Relaxed structures: amorphous Al0.6Si0.4O0.38N0.88 on GaN

The learned potential PET-MAD made the insulator by melting and quenching. DFT then relaxed each cell, the stacks only partly.

A periodic stack with two interfaces, and hydrogen caps where the channel is cut (Al38Ga120H18N180O26Si25), relaxed in r2SCAN:
407
Lattice="9.5674 5.5237 0 -9.5674 5.5237 0 0 0 46.8555" pbc="T T T"
Ga -1.544 2.727 0.014
Ga 0.121 5.488 0.042
Ga 3.341 5.487 0.02
Ga -9.525 5.511 0.271
Ga -1.55 8.269 0.337
N -4.737 4.62 0.612
N 1.722 4.55 0.621
N 4.908 4.561 0.646
N -6.336 7.334 0.557
N -3.135 7.288 0.603
N 3.207 7.322 0.622
N -3.153 1.82 0.658
N 0.088 1.861 0.655
N -1.486 4.558 0.681
N 0.049 7.347 0.665
N -1.578 10.107 0.731
N 1.643 10.068 0.665
Ga -6.384 7.359 2.527
Ga 0.016 1.871 2.598
Ga -7.946 4.587 2.596
Ga -4.784 4.608 2.554
Ga -1.585 4.596 2.602
Ga 1.62 4.585 2.568
Ga 4.803 4.6 2.582
Ga -3.206 7.343 2.602
Ga 0.029 7.358 2.626
Ga 3.192 7.361 2.566
Ga 6.377 7.364 2.579
Ga 7.96 4.617 2.666
N 0 0 3.237
N -4.784 2.762 3.237
N -1.595 2.762 3.237
N 1.595 2.762 3.237
N 4.784 2.762 3.237
N -6.378 5.524 3.237
N -3.189 5.524 3.237
N 0 5.524 3.237
N 3.189 5.524 3.237
N 6.378 5.524 3.237
N -1.595 8.286 3.237
N 1.595 8.286 3.237
Ga 0 0 5.194
Ga -4.784 2.762 5.194
Ga -1.595 2.762 5.194
Ga 1.595 2.762 5.194
Ga 4.784 2.762 5.194
Ga -6.378 5.524 5.194
Ga -3.189 5.524 5.194
Ga 0 5.524 5.194
Ga 3.189 5.524 5.194
Ga 6.378 5.524 5.194
Ga -1.595 8.286 5.194
Ga 1.595 8.286 5.194
N -3.189 1.841 5.835
N 0 1.841 5.835
N 3.189 1.841 5.835
N -7.973 4.603 5.835
N -4.784 4.603 5.835
N -1.595 4.603 5.835
N 1.595 4.603 5.835
N 4.784 4.603 5.835
N 7.973 4.603 5.835
N -3.189 7.365 5.835
N 0 7.365 5.835
N 3.189 7.365 5.835
Ga -3.189 1.841 7.792
Ga 0 1.841 7.792
Ga 3.189 1.841 7.792
Ga -7.973 4.603 7.792
Ga -4.784 4.603 7.792
Ga -1.595 4.603 7.792
Ga 1.595 4.603 7.792
Ga 4.784 4.603 7.792
Ga 7.973 4.603 7.792
Ga -3.189 7.365 7.792
Ga 0 7.365 7.792
Ga 3.189 7.365 7.792
N 0 0 8.432
N -4.784 2.762 8.432
N -1.595 2.762 8.432
N 1.595 2.762 8.432
N 4.784 2.762 8.432
N -6.378 5.524 8.432
N -3.189 5.524 8.432
N 0 5.524 8.432
N 3.189 5.524 8.432
N 6.378 5.524 8.432
N -1.595 8.286 8.432
N 1.595 8.286 8.432
Ga 0 0 10.389
Ga -4.784 2.762 10.389
Ga -1.595 2.762 10.389
Ga 1.595 2.762 10.389
Ga 4.784 2.762 10.389
Ga -6.378 5.524 10.389
Ga -3.189 5.524 10.389
Ga 0 5.524 10.389
Ga 3.189 5.524 10.389
Ga 6.378 5.524 10.389
Ga -1.595 8.286 10.389
Ga 1.595 8.286 10.389
N -3.189 1.841 11.029
N 0 1.841 11.029
N 3.189 1.841 11.029
N -7.973 4.603 11.029
N -4.784 4.603 11.029
N -1.595 4.603 11.029
N 1.595 4.603 11.029
N 4.784 4.603 11.029
N 7.973 4.603 11.029
N -3.189 7.365 11.029
N 0 7.365 11.029
N 3.189 7.365 11.029
H -3.189 1.841 12.049
H 0 1.841 12.049
H 3.189 1.841 12.049
H -7.973 4.603 12.049
H -1.595 4.603 12.049
H 4.784 4.603 12.049
H -3.189 7.365 12.049
H 0 7.365 12.049
H 3.189 7.365 12.049
H -3.189 1.841 16.009
H 0 1.841 16.009
H 3.189 1.841 16.009
H -7.973 4.603 16.009
H -1.595 4.603 16.009
H 4.784 4.603 16.009
H -3.189 7.365 16.009
H 0 7.365 16.009
H 3.189 7.365 16.009
N -3.189 1.841 17.029
N 0 1.841 17.029
N 3.189 1.841 17.029
N -7.973 4.603 17.029
N -4.784 4.603 17.029
N -1.595 4.603 17.029
N 1.595 4.603 17.029
N 4.784 4.603 17.029
N 7.973 4.603 17.029
N -3.189 7.365 17.029
N 0 7.365 17.029
N 3.189 7.365 17.029
Ga 0 0 17.669
Ga -4.784 2.762 17.669
Ga -1.595 2.762 17.669
Ga 1.595 2.762 17.669
Ga 4.784 2.762 17.669
Ga -6.378 5.524 17.669
Ga -3.189 5.524 17.669
Ga 0 5.524 17.669
Ga 3.189 5.524 17.669
Ga 6.378 5.524 17.669
Ga -1.595 8.286 17.669
Ga 1.595 8.286 17.669
N 0 0 19.626
N -4.784 2.762 19.626
N -1.595 2.762 19.626
N 1.595 2.762 19.626
N 4.784 2.762 19.626
N -6.378 5.524 19.626
N -3.189 5.524 19.626
N 0 5.524 19.626
N 3.189 5.524 19.626
N 6.378 5.524 19.626
N -1.595 8.286 19.626
N 1.595 8.286 19.626
Ga -3.189 1.841 20.266
Ga 0 1.841 20.266
Ga 3.189 1.841 20.266
Ga -7.973 4.603 20.266
Ga -4.784 4.603 20.266
Ga -1.595 4.603 20.266
Ga 1.595 4.603 20.266
Ga 4.784 4.603 20.266
Ga 7.973 4.603 20.266
Ga -3.189 7.365 20.266
Ga 0 7.365 20.266
Ga 3.189 7.365 20.266
N -3.189 1.841 22.223
N 0 1.841 22.223
N 3.189 1.841 22.223
N -7.973 4.603 22.223
N -4.784 4.603 22.223
N -1.595 4.603 22.223
N 1.595 4.603 22.223
N 4.784 4.603 22.223
N 7.973 4.603 22.223
N -3.189 7.365 22.223
N 0 7.365 22.223
N 3.189 7.365 22.223
Ga 0 0 22.863
Ga -4.784 2.762 22.863
Ga -1.595 2.762 22.863
Ga 1.595 2.762 22.863
Ga 4.784 2.762 22.863
Ga -6.378 5.524 22.863
Ga -3.189 5.524 22.863
Ga 0 5.524 22.863
Ga 3.189 5.524 22.863
Ga 6.378 5.524 22.863
Ga -1.595 8.286 22.863
Ga 1.595 8.286 22.863
N 0 0 24.82
N -4.784 2.762 24.82
N -1.595 2.762 24.82
N 1.595 2.762 24.82
N 4.784 2.762 24.82
N -6.378 5.524 24.82
N -3.189 5.524 24.82
N 0 5.524 24.82
N 3.189 5.524 24.82
N 6.378 5.524 24.82
N -1.595 8.286 24.82
N 1.595 8.286 24.82
Ga -3.193 1.849 25.415
Ga -1.578 10.124 25.436
Ga -0.013 1.844 25.5
Ga 3.19 1.841 25.464
Ga -4.787 4.613 25.451
Ga -1.611 4.611 25.467
Ga 1.583 4.61 25.501
Ga 4.767 4.616 25.452
Ga -3.188 7.378 25.459
Ga -0.003 7.369 25.467
Ga 3.164 7.361 25.457
Ga 1.585 10.119 25.485
N 7.994 4.647 27.348
N 6.305 7.394 27.348
N 3.163 1.853 27.437
N -4.841 4.619 27.4
N -1.728 4.639 27.421
N 4.709 4.682 27.402
N -3.235 7.445 27.389
N -0.056 7.367 27.384
N 3.093 7.375 27.389
N 1.554 10.13 27.438
N -0.084 1.897 27.513
N 1.508 4.62 27.495
Ga 6.373 5.553 27.877
Ga 4.683 8.284 27.913
Ga 4.749 2.832 28.012
Ga -6.429 5.506 28.036
Ga -1.601 8.344 28.046
Ga -0.007 0.011 28.143
Ga -1.76 2.822 28.059
Ga 1.561 2.765 28.074
Ga -3.316 5.616 28.096
Ga -0.159 5.56 28.069
Ga 3.104 5.596 28.146
Ga 1.525 8.279 28.173
O 6.741 5.508 29.705
O 4.566 8.127 29.757
O 4.742 3.384 29.862
O -6.427 5.48 29.939
N -3.533 5.937 29.947
N -1.66 8.468 29.948
O 1.924 2.614 29.972
N -0.507 5.606 30.026
N 1.337 8.104 30.027
N 0.103 0.102 30.099
N -2.144 2.779 30.072
N 2.821 5.6 30.118
Al -1.567 0.934 30.528
Al 6.385 3.919 30.451
Al 3.146 3.821 30.597
Al 1.114 6.383 30.556
Al -2.004 6.771 30.645
Al -0.999 4.034 30.797
Si -4.95 5.623 30.84
Al 0.033 9.216 30.757
Si -3.782 2.845 30.899
Al -7.853 6.494 30.873
Al 3.735 7.008 31.09
O -5.666 6.864 31.666
N 5.485 6.952 31.732
N -4.535 4.208 31.766
N -0.22 3.494 32.247
N 6.403 4.133 32.198
O -1.51 0.961 32.303
O 2.86 3.813 32.38
O 1.098 6.157 32.39
O -2.161 7.07 32.354
N 0.343 8.927 32.569
N 1.161 1.239 32.712
Al 6.389 5.824 32.836
N 3.136 7.732 32.787
Si -0.405 1.977 33.044
Al 3.706 2.38 33.02
Al 1.188 4.436 33.002
Si 1.425 7.68 33.139
Si -5.496 3.718 33.19
Si -2.68 8.373 33.179
O -6.648 4.862 33.306
O -4.218 7.87 33.744
Si -7.656 5.909 34.008
Si -0.112 9.221 34.245
Al 4.335 7.032 34.479
N -1.788 8.954 34.533
N -1.275 2.26 34.567
N -4.698 3.309 34.589
N 5.913 6.003 34.576
N -6.485 7.213 34.64
N 0.916 4.032 34.725
N 0.88 7.881 34.757
N -8.947 5.177 34.942
Si -0.675 3.741 35.197
Si -4.738 7.305 35.274
O -4.171 5.883 35.503
Si 6.99 6.936 35.519
Al 2.042 2.901 35.594
N 3 6.394 35.554
Al -3.569 4.285 35.901
Al 6.76 4.037 35.975
N -1.679 4.765 35.978
N 5.172 3.09 36.244
Si 1.792 7.533 36.171
Si 0.085 0.326 36.484
O -3.377 2.443 36.504
N 7.828 5.748 36.462
N 0.952 1.789 36.599
N 2.524 8.803 37.004
Si 2.82 5.567 37.086
N 2.669 3.753 37.183
Al 4.282 8.166 37.192
Al -0.64 5.477 37.429
N 1.223 6.338 37.421
O -4.509 4.265 37.599
O -2.346 9.131 37.791
Si 1.246 2.862 37.888
Al 4.38 3.099 37.918
N 4.114 6.412 37.899
N 0.053 10.516 37.984
N -0.061 3.892 38.11
Si 7.894 5.122 38.17
Al 1.742 9.8 38.363
O -4.216 6.849 38.523
Si -5.004 5.303 38.798
N -6.655 5.703 38.764
N -1.121 6.675 38.753
Al -2.591 7.65 38.889
Si 5.055 5.818 39.148
N 6.786 5.884 39.208
Al 0.605 6.982 39.233
N 4.597 4.175 39.383
N 1.434 2.469 39.543
Si 0.15 3.625 39.745
O 1.464 8.526 39.711
Si -7.147 6.687 40.148
N -4.689 4.451 40.303
O 0.76 5.104 40.316
O -1.155 3.212 40.53
O -2.854 8.178 40.647
N 4.85 6.82 40.699
Al 4.922 3.248 40.922
N -5.709 7.254 40.955
N -8.132 5.624 41.057
Al 6.56 5.727 41.107
Si -4.751 3.029 41.349
O 8.139 5.105 41.327
Al 1.781 9.276 41.383
O -2.682 5.777 41.537
Al -4.542 5.899 41.492
Al -2.06 4.104 41.674
Al -1.71 7.25 41.69
N 0.157 7.134 41.771
Si 0.699 5.54 41.922
Al 3.818 5.874 41.95
Si -0.017 0.023 41.964
N 3.31 8.585 42.243
N 5.202 4.635 42.281
N -3.394 3.151 42.422
N 2.218 5.321 42.59
N -0.554 4.532 42.837
N 0.524 9.68 42.834
N -0.497 1.237 43.071
O -4.736 6.307 43.198
Al 0.209 8.006 43.499
N -1.6 7.282 43.704
Al -0.013 2.847 43.83
Al 3.305 8.894 44.097
Al -3.234 3.351 44.248
Al 5.231 4.472 44.184
Si -1.082 5.608 44.194
Al -3.39 6.861 44.203
Al -6.142 7.131 44.166
Al 2.019 4.762 44.328
Si 8.086 6.334 44.448
Al 1.166 10.299 44.447
N 1.779 2.87 44.618
N -6.735 5.464 44.816
N -2.669 5.2 44.882
N 6.683 5.429 44.855
N -4.595 8.175 44.878
N 1.534 8.458 44.85
N -1.582 2.51 44.965
N -4.796 2.876 44.987
O 3.627 5.167 45.008
N 0.385 5.519 45.046
O 9.346 5.509 45.285
Ga 1.667 2.738 46.659
Ga -6.365 5.466 46.728
Ga 1.627 8.228 46.734
Ga -3.069 5.394 46.814
Ga 6.453 5.531 46.773
Ga -4.723 8.261 46.792
Ga 4.804 8.261 46.806

A periodic stack with two interfaces, and hydrogen caps where the channel is cut (Al38Ga120H18N180O26Si25), relaxed in r2SCAN:
407
Lattice="9.5674 5.5237 0 -9.5674 5.5237 0 0 0 46.1256" pbc="T T T"
Ga 1.591 8.313 0.004
Ga 4.766 8.292 0.038
Ga 0.027 5.472 0.078
Ga 6.387 5.533 0.111
Ga 9.543 5.518 0.057
Ga -1.554 8.286 0.163
N -0.003 1.838 0.627
N -1.582 4.546 0.647
N 4.826 4.547 0.618
N -4.799 4.62 0.636
N 1.636 4.572 0.637
N -3.134 7.306 0.646
N 3.182 7.329 0.59
N -6.337 7.362 0.642
N -7.981 4.631 0.672
N 7.973 4.611 0.726
N 0.015 7.323 0.673
N 6.361 7.357 0.681
Ga -3.19 1.847 2.612
Ga 0 1.846 2.582
Ga -7.968 4.614 2.594
Ga -4.794 4.614 2.578
Ga -1.598 4.593 2.594
Ga 1.605 4.593 2.584
Ga 4.784 4.591 2.586
Ga -6.374 7.361 2.571
Ga -3.19 7.352 2.602
Ga 0.008 7.358 2.616
Ga 3.187 7.358 2.569
Ga 7.977 4.612 2.65
N 0 0 3.237
N -4.784 2.762 3.237
N -1.595 2.762 3.237
N 1.595 2.762 3.237
N 4.784 2.762 3.237
N -6.378 5.524 3.237
N -3.189 5.524 3.237
N 0 5.524 3.237
N 3.189 5.524 3.237
N 6.378 5.524 3.237
N -1.595 8.286 3.237
N 1.595 8.286 3.237
Ga 0 0 5.194
Ga -4.784 2.762 5.194
Ga -1.595 2.762 5.194
Ga 1.595 2.762 5.194
Ga 4.784 2.762 5.194
Ga -6.378 5.524 5.194
Ga -3.189 5.524 5.194
Ga 0 5.524 5.194
Ga 3.189 5.524 5.194
Ga 6.378 5.524 5.194
Ga -1.595 8.286 5.194
Ga 1.595 8.286 5.194
N -3.189 1.841 5.834
N 0 1.841 5.834
N 3.189 1.841 5.834
N -7.973 4.603 5.834
N -4.784 4.603 5.834
N -1.595 4.603 5.834
N 1.595 4.603 5.834
N 4.784 4.603 5.834
N 7.973 4.603 5.834
N -3.189 7.365 5.834
N 0 7.365 5.834
N 3.189 7.365 5.834
Ga -3.189 1.841 7.792
Ga 0 1.841 7.792
Ga 3.189 1.841 7.792
Ga -7.973 4.603 7.792
Ga -4.784 4.603 7.792
Ga -1.595 4.603 7.792
Ga 1.595 4.603 7.792
Ga 4.784 4.603 7.792
Ga 7.973 4.603 7.792
Ga -3.189 7.365 7.792
Ga 0 7.365 7.792
Ga 3.189 7.365 7.792
N 0 0 8.432
N -4.784 2.762 8.432
N -1.595 2.762 8.432
N 1.595 2.762 8.432
N 4.784 2.762 8.432
N -6.378 5.524 8.432
N -3.189 5.524 8.432
N 0 5.524 8.432
N 3.189 5.524 8.432
N 6.378 5.524 8.432
N -1.595 8.286 8.432
N 1.595 8.286 8.432
Ga 0 0 10.389
Ga -4.784 2.762 10.389
Ga -1.595 2.762 10.389
Ga 1.595 2.762 10.389
Ga 4.784 2.762 10.389
Ga -6.378 5.524 10.389
Ga -3.189 5.524 10.389
Ga 0 5.524 10.389
Ga 3.189 5.524 10.389
Ga 6.378 5.524 10.389
Ga -1.595 8.286 10.389
Ga 1.595 8.286 10.389
N -3.189 1.841 11.029
N 0 1.841 11.029
N 3.189 1.841 11.029
N -7.973 4.603 11.029
N -4.784 4.603 11.029
N -1.595 4.603 11.029
N 1.595 4.603 11.029
N 4.784 4.603 11.029
N 7.973 4.603 11.029
N -3.189 7.365 11.029
N 0 7.365 11.029
N 3.189 7.365 11.029
H -3.189 1.841 12.049
H 0 1.841 12.049
H 3.189 1.841 12.049
H -7.973 4.603 12.049
H -1.595 4.603 12.049
H 4.784 4.603 12.049
H -3.189 7.365 12.049
H 0 7.365 12.049
H 3.189 7.365 12.049
H -3.189 1.841 16.009
H 0 1.841 16.009
H 3.189 1.841 16.009
H -7.973 4.603 16.009
H -1.595 4.603 16.009
H 4.784 4.603 16.009
H -3.189 7.365 16.009
H 0 7.365 16.009
H 3.189 7.365 16.009
N -3.189 1.841 17.029
N 0 1.841 17.029
N 3.189 1.841 17.029
N -7.973 4.603 17.029
N -4.784 4.603 17.029
N -1.595 4.603 17.029
N 1.595 4.603 17.029
N 4.784 4.603 17.029
N 7.973 4.603 17.029
N -3.189 7.365 17.029
N 0 7.365 17.029
N 3.189 7.365 17.029
Ga 0 0 17.669
Ga -4.784 2.762 17.669
Ga -1.595 2.762 17.669
Ga 1.595 2.762 17.669
Ga 4.784 2.762 17.669
Ga -6.378 5.524 17.669
Ga -3.189 5.524 17.669
Ga 0 5.524 17.669
Ga 3.189 5.524 17.669
Ga 6.378 5.524 17.669
Ga -1.595 8.286 17.669
Ga 1.595 8.286 17.669
N 0 0 19.626
N -4.784 2.762 19.626
N -1.595 2.762 19.626
N 1.595 2.762 19.626
N 4.784 2.762 19.626
N -6.378 5.524 19.626
N -3.189 5.524 19.626
N 0 5.524 19.626
N 3.189 5.524 19.626
N 6.378 5.524 19.626
N -1.595 8.286 19.626
N 1.595 8.286 19.626
Ga -3.189 1.841 20.266
Ga 0 1.841 20.266
Ga 3.189 1.841 20.266
Ga -7.973 4.603 20.266
Ga -4.784 4.603 20.266
Ga -1.595 4.603 20.266
Ga 1.595 4.603 20.266
Ga 4.784 4.603 20.266
Ga 7.973 4.603 20.266
Ga -3.189 7.365 20.266
Ga 0 7.365 20.266
Ga 3.189 7.365 20.266
N -3.189 1.841 22.223
N 0 1.841 22.223
N 3.189 1.841 22.223
N -7.973 4.603 22.223
N -4.784 4.603 22.223
N -1.595 4.603 22.223
N 1.595 4.603 22.223
N 4.784 4.603 22.223
N 7.973 4.603 22.223
N -3.189 7.365 22.223
N 0 7.365 22.223
N 3.189 7.365 22.223
Ga 0 0 22.863
Ga -4.784 2.762 22.863
Ga -1.595 2.762 22.863
Ga 1.595 2.762 22.863
Ga 4.784 2.762 22.863
Ga -6.378 5.524 22.863
Ga -3.189 5.524 22.863
Ga 0 5.524 22.863
Ga 3.189 5.524 22.863
Ga 6.378 5.524 22.863
Ga -1.595 8.286 22.863
Ga 1.595 8.286 22.863
N 0 0 24.82
N -4.784 2.762 24.82
N -1.595 2.762 24.82
N 1.595 2.762 24.82
N 4.784 2.762 24.82
N -6.378 5.524 24.82
N -3.189 5.524 24.82
N 0 5.524 24.82
N 3.189 5.524 24.82
N 6.378 5.524 24.82
N -1.595 8.286 24.82
N 1.595 8.286 24.82
Ga 0.001 1.852 25.442
Ga -4.782 4.606 25.439
Ga 3.181 7.37 25.445
Ga 1.577 10.122 25.405
Ga 3.197 1.848 25.517
Ga -1.587 4.612 25.463
Ga 1.587 4.61 25.46
Ga 4.786 4.598 25.494
Ga 7.967 4.61 25.499
Ga -3.191 7.371 25.459
Ga 0.004 7.361 25.454
Ga 6.382 7.357 25.468
N 1.502 10.129 27.308
N -3.188 1.846 27.407
N -0.001 1.897 27.362
N -4.794 4.622 27.385
N 1.578 4.644 27.388
N 4.768 4.594 27.449
N -1.585 4.654 27.421
N -3.171 7.379 27.389
N 0.025 7.365 27.384
N 3.164 7.412 27.387
N 7.961 4.63 27.49
N -6.357 7.352 27.541
Ga -0.002 0.078 27.986
Ga -4.795 2.783 27.962
Ga -1.592 2.8 28.019
Ga -6.442 5.442 27.979
Ga -3.203 5.55 28.008
Ga 3.167 5.567 28.009
Ga 1.576 8.331 28.028
Ga 1.584 2.807 28.102
Ga 0.005 5.562 28.093
Ga -1.56 8.267 28.053
Ga 6.35 5.532 28.189
Ga -4.695 8.278 28.178
O -6.875 4.573 29.584
O 0.439 0.579 29.81
O 4.697 8.114 29.811
N -1.698 2.868 29.935
N 1.314 3.164 29.927
O -3.24 5.471 29.871
N 3.035 5.586 29.945
O 1.478 7.84 29.932
N -1.345 7.97 29.884
N 6.041 5.686 30.057
N -4.29 8.35 30.132
N 0.015 5.605 30.23
Al -3.306 1.981 30.466
Al 4.577 4.611 30.537
Si 1.585 4.737 30.517
Al -1.791 4.643 30.634
Si -7.775 5.421 30.64
Al 3.186 7.509 30.629
Al -0.085 2.149 30.652
Si 0.034 7.357 30.683
Al -4.614 6.424 30.963
Si -2.623 8.336 30.96
N -6.702 6.546 31.252
O 0.924 10.16 31.738
O -3.013 7.068 31.944
N -1.991 9.616 31.912
Al 2.236 2.621 32.008
O 2.085 4.398 32.001
Al 6.497 5.484 31.999
N 6.595 7.223 32.228
O 3.408 7.978 32.231
O 4.89 4.745 32.301
N -4.711 5.137 32.302
N -0.024 7.873 32.327
N 0.405 2.232 32.525
N -1.953 4.329 32.473
Si -0.415 9.624 32.542
Al -3.153 5.649 33.065
Al -6.012 6.196 33.11
N 3.646 2.47 33.174
Si -2.645 2.89 33.31
Al -5.454 3.638 33.268
Al -0.333 3.88 33.333
Si 4.375 3.88 33.656
N 0.399 5.437 33.721
Si 0.188 7.134 33.871
N -0.488 10.714 33.921
Si 0.019 1.326 34.064
N -3.891 3.356 34.4
N -6.296 4.904 34.404
N -1.29 2.558 34.467
N 3.426 4.906 34.706
O -3.43 6.198 34.714
Si 1.827 5.547 34.776
N 1.66 7.268 34.759
N 5.595 3.655 34.857
N -0.915 7.995 35.01
N 1.316 1.346 35.241
Al -2.826 7.795 35.364
Al -4.493 4.906 35.626
Al -0.668 9.821 35.551
Si -7.251 5.444 35.726
Al -2.657 2.898 35.831
O 1.152 4.435 35.891
Si 4.35 4.121 35.986
Al 1.716 2.782 36.324
Al 0.835 7.757 36.308
N 1.084 9.907 36.404
N 3.461 2.953 36.803
N -3.162 4.332 36.921
O 7.658 4.682 36.903
N -5.9 5.565 36.891
N -2.825 1.72 37.179
N -3.153 7.622 37.183
O 5.038 5.028 37.251
N 1.706 6.471 37.334
Al 0.684 4.978 37.6
Si 6.572 5.707 37.629
Al -5.021 7.196 37.604
O 0.475 3.007 37.658
N -0.241 8.394 37.816
Al -2.692 5.882 37.882
Si 0.996 9.568 38.113
Al -2.11 8.816 38.217
N -0.896 5.69 38.275
Al -2.997 3.075 38.385
Al -5.56 4.603 38.665
Si 2.372 7.084 38.706
N 2.508 8.833 38.686
Al 4.537 4.728 39.043
N -4.207 5.953 38.962
Si -0.446 7.143 38.983
Si 0.154 3.035 39.266
N 6.444 5.12 39.3
O 3.562 6.173 39.306
O -4.474 3.187 39.417
N -1.511 3.024 39.54
N 3.991 3.027 39.639
N 0.594 10.354 39.598
N 1.266 4.392 39.652
N -1.734 7.897 39.828
N 0.994 7.144 39.95
O -6.471 5.733 39.952
N 1.205 2.066 40.195
Si -8.048 5.99 40.348
Al -4.99 6.848 40.294
Si 2.457 3.299 40.398
Al 1.404 8.877 40.55
Al 0.817 5.598 40.936
Al -1.972 3.744 41.071
Si 6.471 5.457 41.086
Al 4.704 8.063 41.092
Si -1.677 8.268 41.449
N 5.006 6.215 41.571
N 2.977 8.788 41.74
O -0.693 4.783 41.776
N 6.74 3.955 41.861
O 7.671 6.384 41.928
N -3.493 3.518 41.977
O -7.927 5.775 42.007
N 2.89 3.629 42.062
N -5.044 6.428 42.128
N -0.02 8.706 42.059
Al 3.608 5.382 42.39
N 1.828 6.015 42.396
Al -6.276 4.979 42.515
N -2.189 6.995 42.529
Al 1.782 7.777 42.814
Si -3.702 6.586 43.188
Al 3.48 2.245 43.282
Al -1.279 5.594 43.271
Al 1.638 4.448 43.53
Si -3.342 3.458 43.639
Si 7.76 6.426 43.56
Al -3.094 9.255 43.627
Al 1.298 0.912 43.654
Si -0.115 9.296 43.679
N 9.265 5.563 44.113
N -1.956 2.496 44.182
N 1.658 2.665 44.16
N -3.021 5.19 44.153
N -6.606 5.793 44.171
N -4.377 8.005 44.166
O -4.707 2.941 44.344
O 3.276 5.075 44.263
O 0.078 5.231 44.344
O 6.561 5.443 44.295
N 1.251 8.582 44.342
O -1.525 8.745 44.432
Ga -6.39 5.529 46.008
Ga -1.601 2.72 46.077
Ga 1.63 2.724 46.072
Ga -3.166 5.456 46.113
Ga 3.239 5.469 46.076
Ga -4.728 8.204 46.094
